Relaxed surfaces of Bi3InS6 (R3m)

Miller indices refer to the conventional cell with roughly a = 4.0 Å, c = 62.7 Å. A slab's termination, or an adsorbate's site, needn't be the most stable one. Unless it was free, the lattice is the bulk crystal's, which may come from another functional.

A (0001) slab (Bi3InS6), relaxed in r2SCAN+rVV10 with the first 4 atoms held:
10
Lattice="3.9602 0 0 -1.9801 3.4296 0 0 0 30.1577" pbc="T T F"
Bi 0 0 11.962
S 0 2.286 13.413
S 1.98 1.143 16.232
Bi 0 0 17.698
S 0 0 7.231
In 0 2.286 8.371
S 1.98 1.143 10.073
S 0 2.286 19.579
Bi 1.98 1.143 21.466
S 0 0 22.927
